Relaxed structures from a DFT study of the reaction Te (adatom) + Ge (top layer) → Te (top layer) + Ge (adatom) (incorporation of an adatom) on clean Si(001)-2×1, with its top layer of Ge

They can include metastable forms, forms that only their symmetry keeps from distorting, and reference structures, such as a clean host or a free molecule. Many lattices were held, and may come from another functional. Learned potentials proposed many of the starting structures, and made any amorphous part.

A slab (16 Ge, 32 H, 96 Si and 1 Te atoms), relaxed in r2SCAN+rVV10 with the first 64 atoms held:
145
Lattice="15.3748 0 0 0 15.3748 0 0 0 25" pbc="T T F"
H 1.922 0.789 6
H 5.766 0.789 6
H 9.609 0.789 6
H 13.453 0.789 6
H 1.922 3.055 6
H 5.766 3.055 6
H 9.609 3.055 6
H 13.453 3.055 6
H 1.922 4.633 6
H 5.766 4.633 6
H 9.609 4.633 6
H 13.453 4.633 6
H 1.922 6.899 6
H 5.766 6.899 6
H 9.609 6.899 6
H 13.453 6.899 6
H 1.922 8.476 6
H 5.766 8.476 6
H 9.609 8.476 6
H 13.453 8.476 6
H 1.922 10.742 6
H 5.766 10.742 6
H 9.609 10.742 6
H 13.453 10.742 6
H 1.922 12.32 6
H 5.766 12.32 6
H 9.609 12.32 6
H 13.453 12.32 6
H 1.922 14.586 6
H 5.766 14.586 6
H 9.609 14.586 6
H 13.453 14.586 6
Si 1.922 1.922 6.968
Si 5.766 1.922 6.968
Si 9.609 1.922 6.968
Si 13.453 1.922 6.968
Si 1.922 5.766 6.968
Si 5.766 5.766 6.968
Si 9.609 5.766 6.968
Si 13.453 5.766 6.968
Si 1.922 9.609 6.968
Si 5.766 9.609 6.968
Si 9.609 9.609 6.968
Si 13.453 9.609 6.968
Si 1.922 13.453 6.968
Si 5.766 13.453 6.968
Si 9.609 13.453 6.968
Si 13.453 13.453 6.968
Si 0 1.922 8.327
Si 3.844 1.922 8.327
Si 7.687 1.922 8.327
Si 11.531 1.922 8.327
Si 0 5.766 8.327
Si 3.844 5.766 8.327
Si 7.687 5.766 8.327
Si 11.531 5.766 8.327
Si 0 9.609 8.327
Si 3.844 9.609 8.327
Si 7.687 9.609 8.327
Si 11.531 9.609 8.327
Si 0 13.453 8.327
Si 3.844 13.453 8.327
Si 7.687 13.453 8.327
Si 11.531 13.453 8.327
Si 3.893 0 9.685
Si 7.674 0 9.686
Si 11.584 0 9.684
Si 15.363 0 9.685
Si 3.852 3.848 9.692
Si 7.649 3.844 9.685
Si 11.543 3.841 9.678
Si 15.341 3.841 9.68
Si 3.896 7.687 9.68
Si 7.664 7.687 9.675
Si 11.578 7.687 9.676
Si 15.351 7.687 9.672
Si 3.853 11.527 9.692
Si 7.651 11.531 9.685
Si 11.545 11.533 9.678
Si 15.342 11.534 9.68
Si 1.934 7.688 10.938
Si 9.624 7.687 10.94
Si 1.945 -0.001 10.968
Si 9.635 -0.002 10.963
Si 1.897 3.869 10.994
Si 9.598 3.856 10.975
Si 1.899 11.506 10.994
Si 9.601 11.517 10.974
Si 5.787 0 11.121
Si 13.479 0 11.121
Si 5.749 3.84 11.111
Si 13.44 3.822 11.088
Si 5.787 7.688 11.119
Si 13.472 7.688 11.109
Si 5.751 11.536 11.11
Si 13.441 11.553 11.09
Si 1.919 1.926 12.304
Si 9.61 1.923 12.297
Si 1.895 5.817 12.316
Si 9.607 5.793 12.293
Si 1.896 9.559 12.316
Si 9.607 9.58 12.293
Si 1.921 13.448 12.305
Si 9.612 13.448 12.297
Si 5.761 1.924 12.516
Si 13.451 1.922 12.512
Si 13.455 5.737 12.465
Si 5.775 5.757 12.506
Si 5.774 9.62 12.506
Si 13.456 9.639 12.467
Si 5.761 13.451 12.517
Si 13.452 13.453 12.514
Si 11.474 5.878 13.75
Si 3.765 1.796 13.8
Si 11.457 1.797 13.792
Si 0.07 2.056 13.792
Si 7.76 2.05 13.786
Si 7.795 5.647 13.755
Si 0.061 5.711 13.8
Si 3.771 5.888 13.767
Si 3.77 9.491 13.767
Si 11.473 9.499 13.751
Si 0.063 9.665 13.801
Si 7.794 9.73 13.755
Si 0.072 13.316 13.793
Si 7.763 13.325 13.784
Si 3.766 13.579 13.803
Si 11.456 13.58 13.793
Ge 0.932 -0.001 14.61
Ge 8.626 0.001 14.602
Ge 2.882 3.845 14.595
Ge 10.578 3.842 14.592
Ge 2.881 11.531 14.601
Ge 10.578 11.534 14.595
Ge 1.108 7.692 15.239
Ge 14.177 7.685 15.16
Te 8.113 7.689 15.296
Ge 3.318 0.001 15.413
Ge 11.012 0.002 15.402
Ge 0.502 3.878 15.383
Ge 8.199 3.857 15.378
Ge 3.619 7.69 15.436
Ge 11.265 7.688 15.412
Ge 0.501 11.497 15.385
Ge 8.197 11.518 15.379

A slab (16 Ge, 32 H, 96 Si and 1 Te atoms), relaxed in r2SCAN+rVV10 with the first 64 atoms held:
145
Lattice="15.3748 0 0 0 15.3748 0 0 0 25" pbc="T T F"
H 1.922 0.789 6
H 5.766 0.789 6
H 9.609 0.789 6
H 13.453 0.789 6
H 1.922 3.055 6
H 5.766 3.055 6
H 9.609 3.055 6
H 13.453 3.055 6
H 1.922 4.633 6
H 5.766 4.633 6
H 9.609 4.633 6
H 13.453 4.633 6
H 1.922 6.899 6
H 5.766 6.899 6
H 9.609 6.899 6
H 13.453 6.899 6
H 1.922 8.476 6
H 5.766 8.476 6
H 9.609 8.476 6
H 13.453 8.476 6
H 1.922 10.742 6
H 5.766 10.742 6
H 9.609 10.742 6
H 13.453 10.742 6
H 1.922 12.32 6
H 5.766 12.32 6
H 9.609 12.32 6
H 13.453 12.32 6
H 1.922 14.586 6
H 5.766 14.586 6
H 9.609 14.586 6
H 13.453 14.586 6
Si 1.922 1.922 6.968
Si 5.766 1.922 6.968
Si 9.609 1.922 6.968
Si 13.453 1.922 6.968
Si 1.922 5.766 6.968
Si 5.766 5.766 6.968
Si 9.609 5.766 6.968
Si 13.453 5.766 6.968
Si 1.922 9.609 6.968
Si 5.766 9.609 6.968
Si 9.609 9.609 6.968
Si 13.453 9.609 6.968
Si 1.922 13.453 6.968
Si 5.766 13.453 6.968
Si 9.609 13.453 6.968
Si 13.453 13.453 6.968
Si 0 1.922 8.327
Si 3.844 1.922 8.327
Si 7.687 1.922 8.327
Si 11.531 1.922 8.327
Si 0 5.766 8.327
Si 3.844 5.766 8.327
Si 7.687 5.766 8.327
Si 11.531 5.766 8.327
Si 0 9.609 8.327
Si 3.844 9.609 8.327
Si 7.687 9.609 8.327
Si 11.531 9.609 8.327
Si 0 13.453 8.327
Si 3.844 13.453 8.327
Si 7.687 13.453 8.327
Si 11.531 13.453 8.327
Si 3.882 0.005 9.672
Si 7.674 0.002 9.681
Si 15.355 0.001 9.677
Si 3.868 3.843 9.687
Si 7.652 3.843 9.691
Si 11.546 3.84 9.684
Si 15.331 3.846 9.678
Si 3.889 7.687 9.681
Si 7.667 7.686 9.672
Si 11.588 7.686 9.674
Si 15.354 7.691 9.688
Si 3.857 11.527 9.682
Si 7.653 11.529 9.688
Si 11.549 11.533 9.681
Si 15.319 11.529 9.685
Si 11.57 15.372 9.686
Si 9.629 7.681 10.927
Si 1.938 0.001 10.953
Si 1.906 3.846 10.958
Si 9.599 3.833 10.985
Si 1.941 7.69 10.961
Si 1.897 11.529 10.96
Si 9.603 11.523 10.975
Si 9.621 15.354 10.974
Si 5.776 0.02 11.089
Si 13.473 0.006 11.107
Si 5.758 3.84 11.126
Si 13.436 3.854 11.106
Si 5.787 7.682 11.11
Si 13.467 7.701 11.128
Si 5.749 11.528 11.108
Si 13.424 11.534 11.123
Si 1.928 1.922 12.288
Si 9.623 1.896 12.32
Si 1.923 5.768 12.294
Si 9.618 5.783 12.281
Si 1.917 9.609 12.3
Si 9.654 9.583 12.268
Si 9.629 13.436 12.317
Si 1.91 13.455 12.287
Si 5.778 1.914 12.523
Si 13.464 1.935 12.49
Si 5.767 5.768 12.52
Si 13.444 5.772 12.507
Si 5.753 9.602 12.508
Si 13.416 9.619 12.539
Si 5.72 13.475 12.459
Si 13.44 13.467 12.503
Si 7.805 5.608 13.733
Si 7.82 9.637 13.685
Si 7.7 13.388 13.717
Si 3.773 1.793 13.782
Si 11.494 1.796 13.787
Si 7.777 2.001 13.815
Si 0.077 2.054 13.773
Si 0.069 5.641 13.779
Si 3.769 5.898 13.791
Si 11.444 5.908 13.78
Si 3.766 9.48 13.797
Si 11.394 9.5 13.821
Si 0.06 9.742 13.787
Si 0.061 13.329 13.776
Si 3.756 13.591 13.774
Si 11.454 13.551 13.788
Ge 0.931 0.002 14.587
Ge 2.907 3.843 14.591
Ge 10.601 3.839 14.574
Ge 0.927 7.692 14.597
Ge 2.907 11.537 14.591
Ge 8.674 15.334 14.675
Ge 10.97 11.544 15.017
Ge 8.106 11.522 15.126
Te 8.202 7.661 15.285
Ge 3.315 0.003 15.396
Ge 0.524 3.845 15.389
Ge 8.224 3.839 15.368
Ge 3.313 7.686 15.409
Ge 0.522 11.54 15.392
Ge 11.092 15.365 15.41
Ge 11.062 7.686 15.452
Ge 9.628 12.686 16.66
